Relaxed structures from a DFT study of In on Cu's site at the intrinsic stacking fault on (111) in Cu (Fm-3m)

They can include metastable forms and reference structures, such as a clean host or a free molecule. Learned potentials proposed many of the starting structures, and made any amorphous part.

A guest at one site (Cu131In), relaxed in r2SCAN:
132
Lattice="7.5852 -4.3793 0 0 8.7586 0 0 0 22.7193" pbc="T T T"
Cu 7.584 -2.919 2.044
Cu 3.792 -0.729 2.047
Cu 2.529 1.46 2.044
Cu 1.264 3.648 2.047
Cu 6.322 3.65 2.047
Cu 1.264 8.027 2.044
Cu 5.055 -2.918 2.051
Cu 6.319 -0.729 2.051
Cu 5.059 1.461 2.051
Cu 3.795 3.65 2.051
Cu 0 5.837 2.051
Cu 2.528 5.837 2.051
Cu 6.32 -3.647 4.102
Cu 5.05 -1.456 4.108
Cu 7.582 -1.46 4.102
Cu 1.264 0.73 4.093
Cu 3.793 0.733 4.102
Cu 6.321 0.73 4.115
Cu 2.531 2.919 4.102
Cu 5.064 2.924 4.108
Cu 1.264 5.101 4.108
Cu 3.793 5.109 4.115
Cu 0.002 7.297 4.102
Cu 2.527 7.297 4.102
Cu 0 0 6.148
Cu 2.529 0 6.148
Cu 1.264 2.19 6.148
Cu 6.304 -2.18 6.152
Cu 5.05 0.007 6.173
Cu 7.582 -0.01 6.173
Cu 3.809 2.199 6.152
Cu 6.331 2.192 6.173
Cu 2.531 4.369 6.173
Cu 5.064 4.387 6.173
Cu 1.264 6.55 6.152
Cu 3.783 6.572 6.173
Cu 5.041 -2.908 8.233
Cu 7.545 -2.896 8.169
Cu 3.784 -0.725 8.239
Cu 6.303 -0.722 8.233
Cu 2.569 1.483 8.169
Cu 5.073 1.472 8.233
Cu 1.264 3.639 8.239
Cu 3.811 3.657 8.233
Cu 6.33 3.654 8.239
Cu 0.002 5.819 8.233
Cu 2.526 5.819 8.233
Cu 1.264 7.982 8.169
Cu 5.051 -1.457 10.319
Cu 7.54 -1.399 10.318
In 1.264 0.73 10.319
Cu 3.867 0.738 10.318
Cu 6.321 0.73 10.318
Cu 5.062 2.923 10.319
Cu 7.555 2.85 10.318
Cu 2.573 2.98 10.318
Cu 1.264 5.103 10.319
Cu 3.793 5.109 10.318
Cu 6.246 5.118 10.318
Cu 2.559 7.23 10.318
Cu 5.041 -2.91 12.411
Cu 3.785 -0.726 12.405
Cu 6.305 -0.721 12.411
Cu 5.073 1.469 12.411
Cu 1.264 3.641 12.405
Cu 3.808 3.658 12.411
Cu 6.328 3.654 12.405
Cu 0 5.821 12.411
Cu 2.528 5.821 12.411
Cu 7.545 -2.896 12.469
Cu 2.569 1.483 12.469
Cu 1.264 7.982 12.469
Cu 2.538 -1.465 14.488
Cu 5.06 -1.462 14.478
Cu 1.264 0.73 14.493
Cu 3.802 0.724 14.488
Cu 6.321 0.73 14.482
Cu 0 2.93 14.488
Cu 2.528 2.93 14.488
Cu 5.054 2.918 14.478
Cu 7.576 2.914 14.488
Cu 1.264 5.113 14.478
Cu 3.793 5.109 14.482
Cu 6.312 5.104 14.488
Cu 3.796 -2.19 16.541
Cu 6.323 -2.191 16.54
Cu 2.53 -0.001 16.543
Cu 5.059 -0.003 16.541
Cu 1.264 2.191 16.543
Cu 3.791 2.189 16.54
Cu 6.318 2.189 16.541
Cu 0.001 4.383 16.541
Cu 2.527 4.383 16.541
Cu 5.055 4.377 16.541
Cu 7.584 4.378 16.543
Cu 1.264 6.571 16.54
Cu 5.058 -2.92 18.597
Cu 1.264 -0.73 18.598
Cu 3.793 -0.73 18.597
Cu 6.322 -0.73 18.597
Cu 0 1.46 18.598
Cu 2.528 1.46 18.598
Cu 5.056 1.459 18.597
Cu 3.792 3.649 18.597
Cu 6.32 3.649 18.597
Cu 1.264 3.65 18.597
Cu 0 5.84 18.597
Cu 2.528 5.84 18.597
Cu 6.321 -3.649 20.654
Cu 2.528 -1.46 20.654
Cu 5.056 -1.46 20.654
Cu 1.264 0.73 20.653
Cu 3.793 0.73 20.654
Cu 6.321 0.73 20.653
Cu 0 2.92 20.654
Cu 2.529 2.92 20.654
Cu 5.057 2.92 20.654
Cu 1.264 5.109 20.654
Cu 3.793 5.109 20.653
Cu 0 7.299 20.654
Cu 3.792 -2.19 22.711
Cu 6.32 -2.189 22.711
Cu 0 0 22.709
Cu 2.528 0 22.709
Cu 5.056 0.001 22.711
Cu 1.264 2.19 22.709
Cu 3.794 2.19 22.711
Cu 6.322 2.19 22.711
Cu 0 4.379 22.711
Cu 2.529 4.379 22.711
Cu 5.057 4.38 22.711
Cu 1.264 6.568 22.711

A guest at one site (Cu131In), relaxed in r2SCAN:
132
Lattice="7.5852 -4.3793 0 0 8.7586 0 0 0 22.7193" pbc="T T T"
Cu 5.057 -2.92 2.05
Cu 7.584 -2.917 2.037
Cu 3.791 -0.732 2.037
Cu 6.313 -0.725 2.044
Cu 2.528 1.46 2.028
Cu 5.058 1.463 2.037
Cu 1.261 3.649 2.037
Cu 3.796 3.649 2.037
Cu 6.329 3.654 2.044
Cu 0 5.839 2.05
Cu 2.528 5.83 2.044
Cu 1.266 8.026 2.037
Cu 6.328 -3.642 4.109
Cu 5.047 -1.458 4.109
Cu 7.568 -1.45 4.087
Cu 1.264 0.73 4.082
Cu 3.793 0.73 4.082
Cu 6.314 0.737 4.109
Cu 2.528 2.92 4.082
Cu 5.074 2.929 4.087
Cu 1.261 5.099 4.109
Cu 3.796 5.099 4.109
Cu 0.01 7.301 4.109
Cu 2.528 7.279 4.087
Cu 2.528 -0.047 6.104
Cu 1.223 2.213 6.104
Cu 3.833 2.213 6.104
Cu 6.305 -2.178 6.171
Cu 0.008 0.005 6.174
Cu 5.049 0.005 6.174
Cu 7.567 0.008 6.171
Cu 6.337 2.201 6.171
Cu 2.528 4.37 6.174
Cu 5.074 4.387 6.171
Cu 1.266 6.55 6.171
Cu 3.791 6.55 6.171
Cu 5.057 -2.92 8.251
Cu 7.511 -2.918 8.25
Cu 3.829 -0.795 8.25
Cu 6.32 -0.729 8.252
In 2.528 1.46 8.251
Cu 5.131 1.461 8.25
Cu 1.226 3.713 8.25
Cu 3.831 3.713 8.25
Cu 6.322 3.65 8.252
Cu 0 5.839 8.251
Cu 2.528 5.837 8.252
Cu 1.228 7.964 8.25
Cu 2.528 -1.453 10.334
Cu 5.072 -1.468 10.337
Cu 6.336 0.721 10.337
Cu 0.006 2.916 10.334
Cu 5.051 2.916 10.334
Cu 7.57 2.911 10.337
Cu 1.264 5.126 10.337
Cu 3.793 5.126 10.337
Cu 6.306 5.101 10.337
Cu 1.222 0.706 10.396
Cu 3.834 0.706 10.396
Cu 2.528 2.968 10.396
Cu 5.057 -2.92 12.414
Cu 7.576 -2.914 12.422
Cu 3.792 -0.74 12.422
Cu 6.317 -0.728 12.412
Cu 2.528 1.46 12.424
Cu 5.066 1.465 12.422
Cu 1.255 3.654 12.422
Cu 3.802 3.654 12.422
Cu 6.325 3.652 12.412
Cu 0 5.839 12.414
Cu 2.528 5.835 12.412
Cu 1.265 8.018 12.422
Cu 5.058 -1.461 14.478
Cu 7.584 -1.459 14.479
Cu 1.263 0.729 14.479
Cu 3.794 0.729 14.479
Cu 6.323 0.729 14.478
Cu 2.528 2.921 14.479
Cu 5.058 2.92 14.479
Cu 7.584 2.919 14.478
Cu 1.264 5.111 14.478
Cu 3.793 5.111 14.478
Cu 6.319 5.108 14.478
Cu 2.528 7.297 14.479
Cu 3.793 -2.189 16.534
Cu 6.321 -2.19 16.534
Cu 2.528 0 16.533
Cu 5.058 -0.001 16.533
Cu 1.264 2.19 16.533
Cu 3.793 2.19 16.533
Cu 6.321 2.189 16.534
Cu 0 4.379 16.534
Cu 2.528 4.38 16.533
Cu 5.056 4.379 16.534
Cu 7.584 4.379 16.533
Cu 1.264 6.569 16.534
Cu 5.057 -2.92 18.59
Cu 1.264 -0.73 18.59
Cu 3.793 -0.73 18.59
Cu 6.321 -0.73 18.59
Cu 0 1.46 18.59
Cu 2.528 1.46 18.589
Cu 5.057 1.46 18.59
Cu 1.264 3.649 18.59
Cu 3.793 3.649 18.59
Cu 6.321 3.649 18.59
Cu 0 5.839 18.59
Cu 2.528 5.839 18.59
Cu 6.321 -3.649 20.647
Cu 5.056 -1.46 20.647
Cu 7.584 -1.459 20.646
Cu 1.264 0.73 20.644
Cu 3.793 0.73 20.644
Cu 6.321 0.73 20.647
Cu 2.528 2.919 20.644
Cu 5.058 2.92 20.646
Cu 1.264 5.109 20.647
Cu 3.793 5.109 20.647
Cu 0.001 7.299 20.647
Cu 2.528 7.298 20.646
Cu 6.319 -2.188 22.705
Cu 0.002 0.001 22.702
Cu 2.528 -0.001 22.699
Cu 5.055 0.001 22.702
Cu 7.583 0.001 22.705
Cu 1.263 2.19 22.699
Cu 3.794 2.19 22.699
Cu 6.323 2.191 22.705
Cu 2.528 4.377 22.702
Cu 5.059 4.38 22.705
Cu 1.265 6.567 22.705
Cu 3.792 6.567 22.705

A guest at one site (Cu131In), relaxed in r2SCAN:
132
Lattice="7.5852 -4.3793 0 0 8.7586 0 0 0 22.7193" pbc="T T T"
Cu 5.04 -2.91 2.023
Cu 1.265 -0.73 2.018
Cu 3.786 -0.722 2.044
Cu 6.318 -0.74 2.044
Cu 0 1.46 2.018
Cu 2.546 1.47 2.023
Cu 5.067 1.462 2.044
Cu 1.267 3.64 2.044
Cu 6.32 3.649 2.018
Cu 3.799 3.657 2.044
Cu 0 5.819 2.023
Cu 2.518 5.841 2.044
Cu 6.28 -3.626 4.039
Cu 1.305 0.754 4.039
Cu 0 7.252 4.039
Cu 2.521 -1.455 4.109
Cu 5.039 -1.452 4.106
Cu 3.808 0.741 4.106
Cu 6.323 0.711 4.106
Cu 0 2.911 4.109
Cu 2.546 2.927 4.106
Cu 5.064 2.924 4.109
Cu 1.262 5.09 4.106
Cu 3.777 5.12 4.106
Cu 3.792 -2.189 6.188
Cu 6.284 -2.126 6.188
In 0 0 6.186
Cu 2.602 0 6.188
Cu 5.057 0 6.188
Cu 6.284 2.125 6.188
Cu 3.793 2.19 6.188
Cu 1.302 2.254 6.188
Cu 0 4.379 6.188
Cu 2.528 4.379 6.188
Cu 4.983 4.38 6.188
Cu 1.301 6.505 6.188
Cu 5.063 -2.923 8.265
Cu 1.305 -0.754 8.332
Cu 3.808 -0.74 8.269
Cu 6.322 -0.712 8.269
Cu 0 1.507 8.332
Cu 2.522 1.456 8.265
Cu 5.04 1.452 8.269
Cu 3.777 3.639 8.269
Cu 6.28 3.626 8.332
Cu 1.263 3.668 8.269
Cu 0 5.847 8.265
Cu 2.545 5.831 8.269
Cu 5.065 -1.461 10.334
Cu 3.787 0.723 10.334
Cu 6.318 0.738 10.334
Cu 2.52 2.918 10.334
Cu 1.267 5.117 10.334
Cu 3.798 5.103 10.334
Cu 6.321 -3.649 10.356
Cu 2.544 -1.469 10.354
Cu 1.265 0.73 10.356
Cu 0 2.937 10.354
Cu 5.041 2.911 10.354
Cu 0 7.298 10.356
Cu 5.054 -2.918 12.41
Cu 1.267 -0.731 12.416
Cu 3.795 -0.73 12.41
Cu 6.319 -0.728 12.41
Cu 0 1.463 12.416
Cu 2.531 1.461 12.41
Cu 5.056 1.457 12.41
Cu 3.79 3.65 12.41
Cu 6.318 3.648 12.416
Cu 1.266 3.652 12.41
Cu 0 5.836 12.41
Cu 2.53 5.836 12.41
Cu 6.32 -3.649 14.472
Cu 2.53 -1.461 14.471
Cu 5.057 -1.46 14.471
Cu 1.265 0.73 14.472
Cu 3.792 0.729 14.471
Cu 6.321 0.73 14.471
Cu 0 2.922 14.471
Cu 2.528 2.92 14.471
Cu 5.055 2.918 14.471
Cu 1.265 5.11 14.471
Cu 3.793 5.109 14.471
Cu 0 7.298 14.472
Cu 3.793 -2.19 16.527
Cu 6.321 -2.189 16.526
Cu 0 0 16.526
Cu 2.529 0 16.526
Cu 5.057 0 16.526
Cu 1.264 2.19 16.526
Cu 3.792 2.189 16.527
Cu 6.321 2.19 16.526
Cu 0 4.38 16.527
Cu 2.528 4.379 16.526
Cu 5.056 4.379 16.526
Cu 1.265 6.569 16.526
Cu 5.056 -2.919 18.582
Cu 1.264 -0.73 18.581
Cu 3.792 -0.729 18.583
Cu 6.321 -0.73 18.583
Cu 0 1.46 18.581
Cu 2.529 1.46 18.582
Cu 5.057 1.46 18.583
Cu 1.265 3.649 18.583
Cu 3.793 3.65 18.583
Cu 6.321 3.649 18.581
Cu 0 5.838 18.582
Cu 2.528 5.839 18.583
Cu 6.32 -3.649 20.634
Cu 2.527 -1.459 20.637
Cu 5.055 -1.459 20.641
Cu 1.265 0.731 20.634
Cu 3.794 0.731 20.641
Cu 6.321 0.728 20.641
Cu 0 2.918 20.637
Cu 2.531 2.92 20.641
Cu 5.058 2.92 20.637
Cu 1.264 5.107 20.641
Cu 3.791 5.111 20.641
Cu 0 7.298 20.634
Cu 3.785 -2.185 22.698
Cu 6.318 -2.19 22.691
Cu 0 0 22.683
Cu 2.53 0.003 22.691
Cu 5.057 0 22.704
Cu 1.267 2.189 22.691
Cu 3.8 2.194 22.698
Cu 6.323 2.187 22.691
Cu 0 4.37 22.698
Cu 2.528 4.379 22.704
Cu 5.056 4.382 22.691
Cu 1.262 6.566 22.691

A guest at one site (Cu131In), relaxed in r2SCAN:
132
Lattice="7.5852 -4.3793 0 0 8.7586 0 0 0 22.7193" pbc="T T T"
Cu 5.057 -2.92 2.059
Cu 7.511 -2.92 2.059
Cu 3.83 -0.794 2.059
Cu 6.321 -0.73 2.059
In 2.528 1.46 2.059
Cu 5.131 1.46 2.059
Cu 6.321 3.649 2.059
Cu 1.227 3.714 2.059
Cu 3.83 3.714 2.059
Cu 0 5.839 2.059
Cu 2.528 5.839 2.059
Cu 1.227 7.964 2.059
Cu 2.528 -1.451 4.138
Cu 5.074 -1.467 4.141
Cu 6.336 0.719 4.141
Cu 0.007 2.915 4.138
Cu 5.049 2.915 4.138
Cu 7.568 2.912 4.141
Cu 1.266 5.128 4.141
Cu 3.791 5.128 4.141
Cu 6.306 5.098 4.141
Cu 1.224 0.706 4.206
Cu 3.833 0.706 4.206
Cu 2.528 2.966 4.206
Cu 3.796 -2.18 6.202
Cu 6.328 -2.197 6.202
Cu 2.528 -0.001 6.228
Cu 5.074 -0.01 6.223
Cu 1.264 2.19 6.228
Cu 3.793 2.19 6.228
Cu 6.314 2.182 6.202
Cu 0.01 4.377 6.202
Cu 2.528 4.399 6.223
Cu 5.047 4.377 6.202
Cu 7.568 4.37 6.223
Cu 1.261 6.579 6.202
Cu 5.057 -2.92 8.26
Cu 7.584 -2.922 8.273
Cu 3.796 -0.73 8.273
Cu 6.329 -0.734 8.266
Cu 2.528 1.46 8.281
Cu 5.058 1.457 8.273
Cu 6.313 3.645 8.266
Cu 1.266 3.652 8.273
Cu 3.791 3.652 8.273
Cu 0 5.839 8.26
Cu 2.528 5.848 8.266
Cu 1.261 8.029 8.273
Cu 2.528 -1.458 10.331
Cu 5.059 -1.46 10.327
Cu 1.263 0.729 10.333
Cu 3.794 0.729 10.333
Cu 6.323 0.729 10.327
Cu 0.001 2.919 10.331
Cu 2.528 2.921 10.333
Cu 5.055 2.919 10.331
Cu 7.583 2.919 10.327
Cu 1.265 5.111 10.327
Cu 3.792 5.111 10.327
Cu 6.319 5.108 10.327
Cu 5.057 -2.92 12.395
Cu 7.584 -2.92 12.396
Cu 3.793 -0.731 12.396
Cu 6.321 -0.73 12.395
Cu 2.528 1.46 12.397
Cu 5.058 1.46 12.396
Cu 6.321 3.65 12.395
Cu 1.264 3.651 12.396
Cu 3.793 3.651 12.396
Cu 0 5.839 12.395
Cu 2.528 5.839 12.395
Cu 1.264 8.028 12.396
Cu 6.321 -3.649 14.456
Cu 5.057 -1.46 14.456
Cu 7.584 -1.459 14.456
Cu 1.264 0.73 14.454
Cu 3.793 0.73 14.454
Cu 6.321 0.73 14.456
Cu 2.528 2.92 14.454
Cu 5.058 2.92 14.456
Cu 1.264 5.109 14.456
Cu 3.793 5.109 14.456
Cu 0 7.299 14.456
Cu 2.528 7.298 14.456
Cu 6.319 -2.188 16.513
Cu 0.001 0.001 16.51
Cu 2.528 -0.001 16.507
Cu 5.055 0.001 16.51
Cu 7.583 0.001 16.513
Cu 1.263 2.19 16.507
Cu 3.794 2.19 16.507
Cu 6.323 2.191 16.513
Cu 2.528 4.378 16.51
Cu 5.059 4.38 16.513
Cu 1.265 6.567 16.513
Cu 3.792 6.567 16.513
Cu 5.057 -2.92 18.576
Cu 7.584 -2.917 18.564
Cu 3.791 -0.732 18.564
Cu 6.313 -0.725 18.57
Cu 2.528 1.46 18.555
Cu 5.058 1.463 18.564
Cu 1.261 3.649 18.564
Cu 3.796 3.649 18.564
Cu 6.329 3.654 18.57
Cu 0 5.839 18.576
Cu 2.528 5.83 18.57
Cu 1.266 8.026 18.564
Cu 6.328 -3.642 20.635
Cu 5.047 -1.458 20.635
Cu 7.568 -1.45 20.614
Cu 1.264 0.73 20.609
Cu 3.793 0.73 20.609
Cu 6.314 0.737 20.635
Cu 2.528 2.92 20.609
Cu 5.074 2.929 20.614
Cu 1.261 5.1 20.635
Cu 3.796 5.1 20.635
Cu 0.01 7.301 20.635
Cu 2.528 7.279 20.614
Cu 2.528 -0.047 22.631
Cu 1.224 2.213 22.631
Cu 3.833 2.213 22.631
Cu 6.306 -2.179 22.697
Cu 0.007 0.004 22.7
Cu 5.049 0.004 22.7
Cu 7.568 0.008 22.697
Cu 6.336 2.201 22.697
Cu 2.528 4.371 22.7
Cu 5.074 4.387 22.697
Cu 1.266 6.55 22.697
Cu 3.791 6.55 22.697

A guest at one site (Cu131In), relaxed in r2SCAN:
132
Lattice="7.5852 -4.3793 0 0 8.7586 0 0 0 22.7193" pbc="T T T"
Cu 5.064 -2.924 2.074
Cu 1.305 -0.753 2.143
Cu 3.808 -0.741 2.077
Cu 6.323 -0.711 2.077
Cu 0 1.507 2.143
Cu 2.521 1.456 2.074
Cu 5.04 1.452 2.077
Cu 3.777 3.638 2.077
Cu 6.28 3.626 2.143
Cu 1.262 3.668 2.077
Cu 0 5.848 2.074
Cu 2.546 5.831 2.077
Cu 5.067 -1.462 4.138
Cu 3.786 0.722 4.138
Cu 6.318 0.74 4.138
Cu 2.518 2.917 4.138
Cu 1.267 5.119 4.138
Cu 3.799 5.102 4.138
Cu 6.32 -3.649 4.165
Cu 2.545 -1.47 4.16
Cu 1.265 0.73 4.165
Cu 0 2.939 4.16
Cu 5.04 2.91 4.16
Cu 0 7.298 4.165
Cu 3.8 -2.194 6.203
Cu 6.323 -2.187 6.21
Cu 0 0 6.219
Cu 2.529 -0.003 6.21
Cu 5.057 0 6.197
Cu 1.262 2.192 6.21
Cu 3.785 2.185 6.203
Cu 6.318 2.19 6.21
Cu 0 4.388 6.203
Cu 2.528 4.379 6.197
Cu 5.056 4.376 6.21
Cu 1.267 6.569 6.21
Cu 5.058 -2.92 8.263
Cu 1.265 -0.731 8.266
Cu 3.794 -0.731 8.259
Cu 6.321 -0.728 8.259
Cu 0 1.461 8.266
Cu 2.527 1.459 8.263
Cu 5.055 1.459 8.259
Cu 3.791 3.648 8.259
Cu 6.32 3.649 8.266
Cu 1.264 3.652 8.259
Cu 0 5.841 8.263
Cu 2.531 5.838 8.259
Cu 6.321 -3.649 10.323
Cu 2.53 -1.46 10.322
Cu 5.057 -1.459 10.321
Cu 1.265 0.73 10.323
Cu 3.793 0.729 10.321
Cu 6.321 0.73 10.321
Cu 0 2.921 10.322
Cu 2.528 2.92 10.321
Cu 5.056 2.919 10.322
Cu 1.265 5.109 10.321
Cu 3.793 5.109 10.321
Cu 0 7.298 10.323
Cu 5.056 -2.919 12.388
Cu 1.265 -0.73 12.387
Cu 3.793 -0.729 12.388
Cu 6.321 -0.73 12.388
Cu 0 1.46 12.387
Cu 2.53 1.46 12.388
Cu 5.057 1.459 12.388
Cu 1.265 3.649 12.388
Cu 3.793 3.65 12.388
Cu 6.321 3.649 12.387
Cu 0 5.838 12.388
Cu 2.528 5.839 12.388
Cu 6.32 -3.649 14.444
Cu 2.527 -1.459 14.446
Cu 1.265 0.731 14.444
Cu 0 2.918 14.446
Cu 5.058 2.92 14.446
Cu 0 7.298 14.444
Cu 5.055 -1.459 14.45
Cu 3.794 0.731 14.45
Cu 6.321 0.728 14.45
Cu 2.531 2.92 14.45
Cu 1.264 5.107 14.45
Cu 3.791 5.111 14.45
Cu 3.785 -2.185 16.506
Cu 6.318 -2.19 16.5
Cu 0 0 16.491
Cu 2.529 0.003 16.5
Cu 5.057 0 16.512
Cu 1.267 2.189 16.5
Cu 3.8 2.194 16.506
Cu 6.323 2.187 16.5
Cu 0 4.37 16.506
Cu 2.528 4.379 16.512
Cu 5.056 4.382 16.5
Cu 1.262 6.567 16.5
Cu 5.04 -2.91 18.55
Cu 1.265 -0.73 18.545
Cu 0 1.46 18.545
Cu 2.545 1.47 18.55
Cu 6.32 3.649 18.545
Cu 0 5.819 18.55
Cu 3.786 -0.722 18.571
Cu 6.318 -0.74 18.571
Cu 5.067 1.462 18.571
Cu 1.267 3.64 18.571
Cu 3.799 3.657 18.571
Cu 2.518 5.841 18.571
Cu 6.28 -3.626 20.567
Cu 2.521 -1.456 20.636
Cu 5.04 -1.452 20.633
Cu 3.808 0.741 20.633
Cu 6.323 0.711 20.633
Cu 1.305 0.753 20.567
Cu 0 2.911 20.636
Cu 2.546 2.927 20.633
Cu 5.064 2.924 20.636
Cu 1.262 5.09 20.633
Cu 3.777 5.12 20.633
Cu 0 7.252 20.567
Cu 3.793 -2.19 22.714
Cu 6.284 -2.125 22.714
In 0 0 22.714
Cu 2.603 0 22.714
Cu 5.057 0 22.714
Cu 6.284 2.125 22.714
Cu 3.793 2.19 22.714
Cu 1.301 2.254 22.714
Cu 0 4.379 22.714
Cu 2.528 4.379 22.714
Cu 4.983 4.379 22.714
Cu 1.301 6.505 22.714
